Relaxed structures: Fd-3m PrPt2(111) on P-6m2 WC(10-10)

3 cells of PrPt2(111) on 10 of WC(10-10), with [10-1] along [0001]; the film is strained by +3.1% and +1.8% in the plane and −2.0% along its normal. The learned potential PET-MAD placed the film on the substrate, for up to three pairs of terminations. DFT then relaxed up to 6 Å on each side of the interface, with the rest of the substrate held and the rest of the film rigid, and the same atoms of each slab alone.

The interface (50 C, 18 Pr, 36 Pt and 50 W atoms), relaxed in r2SCAN+rVV10:
154
Lattice="-5.6658 0 0 -2.8329 -14.5245 0 0 0 38.4" pbc="T T F"
W -5.668 -11.62 7.272
W -2.835 -11.62 7.272
W -5.668 -8.715 7.272
W -2.835 -8.715 7.272
W -5.668 -5.81 7.272
W -2.835 -5.81 7.272
W -5.668 -2.905 7.272
W -2.835 -2.905 7.272
W -2.835 0 7.272
W -0.002 0 7.272
C -7.086 -13.072 7.998
C -4.253 -13.072 7.998
C -7.086 -10.168 7.998
C -4.253 -10.168 7.998
C -4.253 -7.263 7.998
C -1.42 -7.263 7.998
C -4.253 -4.358 7.998
C -1.42 -4.358 7.998
C -4.253 -1.453 7.998
C -1.42 -1.453 7.998
W -5.667 -13.072 9.703
W -2.834 -13.072 9.703
W -5.667 -10.167 9.703
W -2.834 -10.167 9.703
W -5.667 -7.262 9.703
W -2.834 -7.262 9.703
W -5.667 -4.357 9.703
W -2.834 -4.357 9.703
W -5.667 -1.452 9.703
W -2.834 -1.452 9.703
C -7.087 -11.62 10.559
C -4.254 -11.62 10.559
C -7.087 -8.715 10.559
C -4.254 -8.715 10.559
C -4.254 -5.81 10.559
C -1.421 -5.81 10.559
C -4.254 -2.905 10.559
C -1.421 -2.905 10.559
C -4.254 0 10.559
C -1.421 0 10.559
W -5.666 -11.62 12.233
W -2.833 -11.62 12.233
W -5.666 -8.715 12.233
W -2.833 -8.715 12.233
W -5.666 -5.81 12.233
W -2.833 -5.81 12.233
W -5.666 -2.905 12.233
W -2.833 -2.905 12.233
W -2.833 0 12.233
W 0 0 12.233
C -7.082 -13.072 13.072
C -4.249 -13.072 13.072
C -7.082 -10.167 13.072
C -4.249 -10.167 13.072
C -4.249 -7.262 13.072
C -1.416 -7.262 13.072
C -4.249 -4.357 13.072
C -1.416 -4.357 13.072
C -4.249 -1.452 13.072
C -1.416 -1.452 13.072
W -5.666 -13.07 14.748
W -2.834 -13.074 14.745
W -5.663 -10.164 14.749
W -2.833 -10.164 14.743
W -5.665 -1.449 14.749
W -2.834 -1.449 14.746
W -5.659 -7.262 14.757
W -2.829 -7.261 14.757
W -5.661 -4.359 14.752
W -2.831 -4.36 14.751
C -7.087 -14.518 15.59
C -7.073 -11.615 15.576
C -4.257 -11.616 15.582
C -7.072 -8.716 15.571
C -4.246 -8.713 15.61
C -4.244 -5.81 15.615
C -1.408 -5.804 15.578
C -4.247 -2.909 15.587
C -1.409 -2.903 15.576
C -1.418 0 15.587
W -2.828 -11.597 17.206
W -2.812 -2.917 17.242
W -2.844 -14.516 17.292
W -5.674 -11.619 17.296
W -5.649 -8.727 17.285
W -2.82 -8.709 17.261
W -5.661 -5.791 17.288
W -2.825 -5.794 17.292
W -5.666 -2.902 17.266
W -2.848 -0.011 17.26
C -7.081 -7.268 17.793
C -4.307 -13.072 17.939
C -4.237 -1.438 17.916
C -7.072 -10.144 17.999
C -1.407 -4.351 17.988
C -1.42 -1.459 18.017
C -7.14 -13.06 18.05
C -4.194 -10.201 18.084
C -4.238 -4.34 18.125
C -4.245 -7.257 18.176
Pt -4.141 -5.689 19.926
Pt -6.726 -10.348 20.009
Pt -1.212 -1.012 20.014
Pr -3.594 -12.133 20.066
Pr -6.882 -7.308 20.118
Pr -4.064 -2.445 20.131
Pr -6.485 -13.662 20.447
Pr -4.048 -8.92 20.441
Pr -1.247 -4.108 20.456
Pt -3.895 -13.794 22.424
Pt -5.294 -11.303 22.362
Pt -2.371 -11.343 22.537
Pt -6.73 -8.961 22.515
Pt -5.341 -6.481 22.463
Pt -2.596 -6.483 22.489
Pt -3.957 -4.127 22.47
Pt -5.397 -1.614 22.503
Pt -2.491 -1.63 22.492
Pr -6.744 -13.761 23.993
Pr -3.927 -8.917 24.02
Pr -1.103 -4.073 23.989
Pt -3.959 -12.141 24.617
Pt -6.771 -7.287 24.642
Pt -3.935 -2.479 24.639
Pr -6.765 -10.52 25.125
Pr -3.932 -5.679 25.125
Pr -1.099 -0.837 25.125
Pt -8.184 -12.947 26.799
Pt -5.344 -12.949 26.801
Pt -3.932 -10.525 26.798
Pt -5.351 -8.105 26.799
Pt -2.511 -8.108 26.801
Pt -6.765 -5.684 26.798
Pt -5.343 -3.266 26.801
Pt -2.518 -3.264 26.799
Pt -3.932 -0.842 26.798
Pr -6.769 -10.513 28.493
Pr -3.936 -5.672 28.493
Pr -1.103 -0.83 28.493
Pt -6.766 -13.749 28.957
Pt -3.933 -8.908 28.957
Pt -1.1 -4.066 28.957
Pr -3.935 -12.106 30.167
Pr -6.768 -7.265 30.167
Pr -3.935 -2.423 30.167
Pt -6.767 -12.077 31.076
Pt -5.386 -9.706 31.084
Pt -2.479 -9.704 31.087
Pt -3.934 -7.235 31.076
Pt -5.312 -4.863 31.087
Pt -2.553 -4.864 31.084
Pt -1.101 -2.394 31.076
Pt -5.386 -0.023 31.084
Pt -2.479 -0.021 31.087

The strained slab of Fd-3m PrPt2(111) alone (18 Pr and 36 Pt atoms), relaxed in r2SCAN+rVV10:
54
Lattice="-5.6658 0 0 -2.8329 -14.5245 0 0 0 25.6" pbc="T T F"
Pr -3.704 -12.155 7.202
Pr -6.687 -7.245 7.199
Pr -3.747 -2.459 7.185
Pt -6.699 -10.367 7.671
Pt -3.746 -5.577 7.671
Pt -0.897 -0.759 7.666
Pr -3.857 -8.892 8.335
Pr -6.546 -13.749 8.367
Pr -0.925 -4.01 8.369
Pt -5.184 -11.303 9.82
Pt -5.205 -6.45 9.848
Pt -3.757 -13.701 9.911
Pt -2.356 -11.287 9.886
Pt -6.612 -8.86 9.938
Pt -2.365 -6.452 9.887
Pt -3.777 -4.015 9.917
Pt -5.167 -1.596 9.888
Pt -2.348 -1.615 9.859
Pr -6.597 -13.677 11.646
Pr -3.767 -8.842 11.635
Pr -0.932 -4.003 11.651
Pt -3.784 -12.052 12.097
Pt -6.593 -7.204 12.103
Pt -3.75 -2.372 12.103
Pr -6.596 -10.438 12.606
Pr -3.764 -5.597 12.606
Pr -0.931 -0.755 12.606
Pt -8.015 -12.865 14.281
Pt -5.175 -12.867 14.283
Pt -3.764 -10.443 14.28
Pt -5.182 -8.023 14.281
Pt -2.342 -8.025 14.283
Pt -6.597 -5.602 14.28
Pt -5.175 -3.184 14.283
Pt -2.349 -3.182 14.281
Pt -3.764 -0.76 14.28
Pr -6.601 -10.431 15.974
Pr -3.768 -5.59 15.974
Pr -0.935 -0.748 15.974
Pt -6.598 -13.667 16.439
Pt -3.765 -8.825 16.439
Pt -0.932 -3.984 16.439
Pr -3.767 -12.024 17.649
Pr -6.6 -7.183 17.649
Pr -3.767 -2.341 17.649
Pt -8.05 -14.465 18.565
Pt -5.143 -14.464 18.568
Pt -6.598 -11.995 18.558
Pt -5.217 -9.624 18.565
Pt -2.31 -9.622 18.568
Pt -3.765 -7.153 18.558
Pt -5.143 -4.781 18.568
Pt -2.384 -4.782 18.565
Pt -0.933 -2.312 18.558

The interface (50 C, 18 Pr, 36 Pt and 50 W atoms), relaxed in r2SCAN+rVV10:
154
Lattice="-5.6658 0 0 -2.8329 -14.5245 0 0 0 38.4" pbc="T T F"
W -5.668 -11.62 6.714
W -2.835 -11.62 6.714
W -5.668 -8.715 6.714
W -2.835 -8.715 6.714
W -5.668 -5.81 6.714
W -2.835 -5.81 6.714
W -5.668 -2.905 6.714
W -2.835 -2.905 6.714
W -2.835 0 6.714
W -0.002 0 6.714
C -7.086 -13.072 7.441
C -4.253 -13.072 7.441
C -7.086 -10.168 7.441
C -4.253 -10.168 7.441
C -4.253 -7.263 7.441
C -1.42 -7.263 7.441
C -4.253 -4.358 7.441
C -1.42 -4.358 7.441
C -4.253 -1.453 7.441
C -1.42 -1.453 7.441
W -5.667 -13.072 9.145
W -2.834 -13.072 9.145
W -5.667 -10.167 9.145
W -2.834 -10.167 9.145
W -5.667 -7.262 9.145
W -2.834 -7.262 9.145
W -5.667 -4.357 9.145
W -2.834 -4.357 9.145
W -5.667 -1.452 9.145
W -2.834 -1.452 9.145
C -7.087 -11.62 10.001
C -4.254 -11.62 10.001
C -7.087 -8.715 10.001
C -4.254 -8.715 10.001
C -4.254 -5.81 10.001
C -1.421 -5.81 10.001
C -4.254 -2.905 10.001
C -1.421 -2.905 10.001
C -4.254 0 10.001
C -1.421 0 10.001
W -5.666 -11.62 11.675
W -2.833 -11.62 11.675
W -5.666 -8.715 11.675
W -2.833 -8.715 11.675
W -5.666 -5.81 11.675
W -2.833 -5.81 11.675
W -5.666 -2.905 11.675
W -2.833 -2.905 11.675
W -2.833 0 11.675
W 0 0 11.675
C -7.082 -13.072 12.514
C -4.249 -13.072 12.514
C -7.082 -10.167 12.514
C -4.249 -10.167 12.514
C -4.249 -7.262 12.514
C -1.416 -7.262 12.514
C -4.249 -4.357 12.514
C -1.416 -4.357 12.514
C -4.249 -1.452 12.514
C -1.416 -1.452 12.514
W -5.669 -13.076 14.201
W -2.835 -13.072 14.2
W -5.663 -10.17 14.189
W -2.827 -10.166 14.193
W -5.66 -7.259 14.199
W -2.826 -7.264 14.194
W -5.667 -4.367 14.192
W -2.832 -4.365 14.191
W -5.669 -1.454 14.183
W -2.836 -1.445 14.192
C -4.265 -14.523 15.039
C -7.094 -11.618 15.045
C -4.238 -11.621 15.03
C -7.076 -8.718 15.027
C -4.229 -8.715 15.011
C -4.247 -5.81 15.041
C -4.248 -2.91 15.005
C -1.426 -2.907 15.011
C -4.248 0.001 15.045
C -1.408 -5.812 15.061
W -5.656 -11.586 16.685
W -5.638 -8.711 16.678
W -2.814 -8.732 16.718
W -2.819 -5.795 16.723
W -5.668 -2.906 16.659
W -2.841 -2.889 16.697
W -0.014 -0.019 16.703
W -2.839 -11.621 16.753
W -5.657 -5.812 16.768
W -2.85 -0.019 16.774
C -4.27 -10.181 17.389
C -4.243 -7.249 17.373
C -4.227 -4.353 17.433
C -4.303 -1.485 17.396
C -1.418 -1.461 17.391
C -7.15 -13.088 17.535
C -4.249 -13.068 17.485
C -7.041 -10.137 17.502
C -7.065 -7.305 17.494
C -1.47 -4.319 17.511
Pt -2.98 -13.323 19.189
Pt -6.744 -8.677 19.174
Pt -3.036 -4.191 19.168
Pr -5.878 -11.906 19.614
Pr -6.012 -2.098 19.594
Pr -3.63 -7.2 19.674
Pt -4.553 -14.4 21.304
Pt -7.359 -14.346 21.338
Pt -4.615 -4.704 21.344
Pt -3.164 -2.305 21.305
Pt -4.748 -9.584 21.396
Pt -6.182 -7.141 21.356
Pt -1.747 -4.687 21.431
Pt -3.212 -11.976 21.473
Pt -7.519 -9.629 21.474
Pr -6.034 -12.013 23
Pr -3.21 -7.14 22.979
Pr -5.998 -2.305 22.955
Pt -5.977 -5.554 23.545
Pt -3.154 -0.705 23.508
Pt -3.296 -10.331 23.575
Pr -3.188 -13.613 24.047
Pr -3.169 -3.911 24.027
Pr -6.062 -8.741 24.052
Pt -6.036 -13.591 25.725
Pt -7.454 -11.171 25.726
Pt -4.614 -11.173 25.729
Pt -3.203 -8.749 25.725
Pt -4.622 -6.33 25.726
Pt -1.782 -6.332 25.729
Pt -6.036 -3.908 25.725
Pt -4.614 -1.49 25.729
Pt -1.789 -1.488 25.726
Pr -3.206 -13.588 27.415
Pr -6.039 -8.747 27.415
Pr -3.206 -3.905 27.415
Pt -6.036 -11.97 27.941
Pt -3.203 -7.129 27.941
Pt -6.036 -2.287 27.941
Pr -3.203 -10.341 28.365
Pr -6.036 -5.5 28.365
Pr -3.203 -0.658 28.365
Pt -7.458 -12.789 30.143
Pt -4.586 -12.753 30.138
Pt -6.054 -10.32 30.14
Pt -4.625 -7.948 30.143
Pt -1.753 -7.911 30.138
Pt -3.221 -5.478 30.14
Pt -4.586 -3.07 30.138
Pt -1.792 -3.106 30.143
Pt -0.388 -0.637 30.14
Pr -3.221 -10.335 31.593
Pr -6.054 -5.494 31.593
Pr -3.221 -0.652 31.593

The strained slab of Fd-3m PrPt2(111) alone (18 Pr and 36 Pt atoms), relaxed in r2SCAN+rVV10:
54
Lattice="-5.6658 0 0 -2.8329 -14.5245 0 0 0 25.92" pbc="T T F"
Pr -3.195 -9.474 6.704
Pr -6.034 -6.197 6.652
Pt -3.198 -12.749 6.851
Pt -6.027 -9.028 7.068
Pr -6.031 -12.06 7.289
Pt -3.199 -6.477 7.376
Pr -6.031 -2.293 8.571
Pt -7.406 -14.264 9.064
Pt -4.653 -14.265 9.063
Pt -4.578 -4.794 9.093
Pt -1.817 -4.795 9.096
Pt -3.197 -2.303 9.138
Pt -3.197 -11.99 9.312
Pt -7.39 -9.702 9.322
Pt -4.668 -9.703 9.323
Pt -6.029 -7.274 9.268
Pr -3.195 -7.184 10.423
Pr -6.028 -12.038 10.859
Pt -6.029 -5.508 11.318
Pt -3.197 -0.651 11.259
Pt -3.196 -10.419 11.419
Pr -3.195 -14.048 11.704
Pr -3.194 -3.715 11.71
Pr -6.026 -8.695 11.945
Pt -6.029 -13.615 13.513
Pt -7.448 -11.195 13.514
Pt -4.608 -11.198 13.516
Pt -3.196 -8.774 13.513
Pt -4.615 -6.354 13.514
Pt -1.775 -6.356 13.516
Pt -6.029 -3.932 13.513
Pt -4.608 -1.515 13.516
Pt -1.782 -1.512 13.514
Pr -3.199 -13.612 15.202
Pr -6.032 -8.771 15.202
Pr -3.199 -3.929 15.202
Pt -6.029 -11.995 15.729
Pt -3.196 -7.153 15.729
Pt -6.029 -2.312 15.729
Pr -3.196 -10.365 16.153
Pr -6.029 -5.524 16.153
Pr -3.196 -0.682 16.153
Pt -7.451 -12.813 17.931
Pt -4.579 -12.777 17.926
Pt -6.047 -10.344 17.928
Pt -4.618 -7.972 17.931
Pt -1.746 -7.936 17.926
Pt -3.214 -5.503 17.928
Pt -4.579 -3.094 17.926
Pt -1.785 -3.13 17.931
Pt -0.381 -0.661 17.928
Pr -3.214 -10.36 19.381
Pr -6.047 -5.518 19.381
Pr -3.214 -0.677 19.381

The interface (50 C, 18 Pr, 36 Pt and 50 W atoms), relaxed in r2SCAN+rVV10:
154
Lattice="-5.6658 0 0 -2.8329 -14.5245 0 0 0 40.32" pbc="T T F"
W -5.668 -11.62 7.33
W -2.835 -11.62 7.33
W -5.668 -8.715 7.33
W -2.835 -8.715 7.33
W -5.668 -5.81 7.33
W -2.835 -5.81 7.33
W -5.668 -2.905 7.33
W -2.835 -2.905 7.33
W -2.835 0 7.33
W -0.002 0 7.33
C -7.086 -13.072 8.057
C -4.253 -13.072 8.057
C -7.086 -10.168 8.057
C -4.253 -10.168 8.057
C -4.253 -7.263 8.057
C -1.42 -7.263 8.057
C -4.253 -4.358 8.057
C -1.42 -4.358 8.057
C -4.253 -1.453 8.057
C -1.42 -1.453 8.057
W -5.667 -13.072 9.761
W -2.834 -13.072 9.761
W -5.667 -10.167 9.761
W -2.834 -10.167 9.761
W -5.667 -7.262 9.761
W -2.834 -7.262 9.761
W -5.667 -4.357 9.761
W -2.834 -4.357 9.761
W -5.667 -1.452 9.761
W -2.834 -1.452 9.761
C -7.087 -11.62 10.617
C -4.254 -11.62 10.617
C -7.087 -8.715 10.617
C -4.254 -8.715 10.617
C -4.254 -5.81 10.617
C -1.421 -5.81 10.617
C -4.254 -2.905 10.617
C -1.421 -2.905 10.617
C -4.254 0 10.617
C -1.421 0 10.617
W -5.666 -11.62 12.291
W -2.833 -11.62 12.291
W -5.666 -8.715 12.291
W -2.833 -8.715 12.291
W -5.666 -5.81 12.291
W -2.833 -5.81 12.291
W -5.666 -2.905 12.291
W -2.833 -2.905 12.291
W -2.833 0 12.291
W 0 0 12.291
C -7.082 -13.072 13.13
C -4.249 -13.072 13.13
C -7.082 -10.167 13.13
C -4.249 -10.167 13.13
C -4.249 -7.262 13.13
C -1.416 -7.262 13.13
C -4.249 -4.357 13.13
C -1.416 -4.357 13.13
C -4.249 -1.452 13.13
C -1.416 -1.452 13.13
W -5.665 -13.068 14.812
W -2.833 -13.063 14.802
W -5.665 -10.17 14.812
W -2.832 -10.168 14.821
W -5.666 -7.261 14.807
W -2.833 -7.262 14.806
W -5.666 -4.356 14.822
W -2.833 -4.352 14.812
W -5.665 -1.461 14.803
W -2.832 -1.456 14.813
C -7.09 -8.712 15.644
C -4.242 -8.712 15.644
C -4.258 -5.81 15.644
C -1.408 -5.811 15.644
C -4.236 0 15.621
C -1.427 0.001 15.625
C -7.085 -11.619 15.663
C -4.246 -11.62 15.666
C -4.251 -2.904 15.665
C -1.414 -2.903 15.666
W -8.491 -14.519 17.241
W -5.666 -8.691 17.295
W -2.832 -5.833 17.289
W -5.665 -11.63 17.357
W -2.832 -11.621 17.38
W -2.834 -8.728 17.366
W -5.665 -5.792 17.373
W -5.666 -2.897 17.381
W -2.832 -2.895 17.359
W -2.827 -0.002 17.362
C -7.103 -13.092 18.021
C -4.228 -13.095 18.044
C -4.247 -7.258 18.002
C -1.419 -7.263 18.006
C -4.273 -1.43 18.033
C -7.051 -10.163 18.064
C -4.286 -10.161 18.072
C -4.217 -4.358 18.069
C -1.452 -4.359 18.074
C -1.392 -1.428 18.051
Pr -5.705 -9.756 20.233
Pr -2.857 -4.843 20.227
Pr -0.104 -0.054 20.177
Pt -4.246 -12.111 21.945
Pt -7.077 -7.265 21.948
Pt -4.256 -2.407 21.943
Pt -7.151 -12.12 21.953
Pt -2.86 -9.724 21.977
Pt -4.302 -7.264 21.956
Pt -5.692 -4.88 21.97
Pt -1.48 -2.418 21.956
Pt -2.868 -0.034 21.969
Pr -2.853 -14.518 23.524
Pr -5.686 -9.675 23.535
Pr -2.856 -4.838 23.535
Pt -5.686 -12.89 24.071
Pt -2.851 -8.045 24.073
Pt -5.685 -3.204 24.069
Pr -2.853 -11.282 24.595
Pr -5.687 -6.439 24.597
Pr -2.853 -1.596 24.596
Pt -7.094 -13.696 26.257
Pt -4.269 -13.694 26.254
Pt -5.683 -11.272 26.253
Pt -7.102 -8.852 26.254
Pt -4.261 -8.854 26.257
Pt -2.85 -6.431 26.253
Pt -4.269 -4.011 26.254
Pt -1.429 -4.013 26.257
Pt -5.683 -1.589 26.253
Pr -2.851 -11.277 27.929
Pr -5.684 -6.435 27.929
Pr -2.851 -1.594 27.929
Pt -2.855 -14.499 28.445
Pt -5.688 -9.657 28.445
Pt -2.855 -4.816 28.445
Pr -5.682 -12.872 29.008
Pr -2.849 -8.03 29.008
Pr -5.682 -3.189 29.008
Pt -2.832 -12.878 30.646
Pt -4.284 -10.482 30.613
Pt -7.1 -10.447 30.611
Pt -5.664 -8.037 30.646
Pt -4.267 -5.606 30.611
Pt -1.451 -5.64 30.613
Pt -2.832 -3.195 30.646
Pt -4.284 -0.799 30.613
Pt -1.434 -0.764 30.611
Pr -5.803 -13.057 32.481
Pr -2.97 -8.216 32.481
Pr -5.803 -3.374 32.481
Pt -2.83 -11.143 32.8
Pt -5.663 -6.301 32.8
Pt -2.83 -1.46 32.8

The strained slab of Fd-3m PrPt2(111) alone (18 Pr and 36 Pt atoms), relaxed in r2SCAN+rVV10:
54
Lattice="-5.6658 0 0 -2.8329 -14.5245 0 0 0 25.6" pbc="T T F"
Pr -2.858 -14.52 6.699
Pr -5.665 -9.667 6.706
Pr -2.877 -4.802 6.708
Pt -5.75 -14.523 8.139
Pt -4.189 -12.139 8.131
Pt -7.07 -12.004 8.137
Pt -2.876 -9.683 8.14
Pt -4.354 -7.265 8.132
Pt -1.474 -7.184 8.138
Pt -5.691 -4.84 8.137
Pt -4.245 -2.412 8.126
Pt -1.459 -2.358 8.136
Pr -2.832 -14.483 9.9
Pr -5.707 -9.642 9.904
Pr -2.873 -4.809 9.904
Pt -5.671 -12.867 10.3
Pt -2.881 -8.026 10.3
Pt -5.691 -3.184 10.299
Pr -2.863 -11.246 10.825
Pr -5.709 -6.404 10.826
Pr -2.842 -1.566 10.825
Pt -7.102 -13.672 12.517
Pt -4.276 -13.669 12.515
Pt -5.691 -11.248 12.514
Pt -7.109 -8.828 12.515
Pt -4.269 -8.83 12.517
Pt -2.858 -6.406 12.514
Pt -4.276 -3.986 12.515
Pt -1.436 -3.989 12.517
Pt -5.691 -1.565 12.514
Pr -2.858 -11.253 14.189
Pr -5.691 -6.411 14.189
Pr -2.858 -1.57 14.189
Pt -2.863 -14.475 14.705
Pt -5.696 -9.633 14.705
Pt -2.863 -4.792 14.705
Pr -5.689 -12.848 15.269
Pr -2.856 -8.006 15.269
Pr -5.689 -3.165 15.269
Pt -2.839 -12.854 16.906
Pt -4.291 -10.457 16.873
Pt -7.107 -10.423 16.872
Pt -5.672 -8.012 16.906
Pt -4.274 -5.582 16.872
Pt -1.458 -5.616 16.873
Pt -2.839 -3.171 16.906
Pt -4.291 -0.775 16.873
Pt -1.442 -0.74 16.872
Pr -5.811 -13.033 18.741
Pr -2.978 -8.192 18.741
Pr -5.811 -3.35 18.741
Pt -2.838 -11.119 19.061
Pt -5.67 -6.277 19.061
Pt -2.838 -1.435 19.061
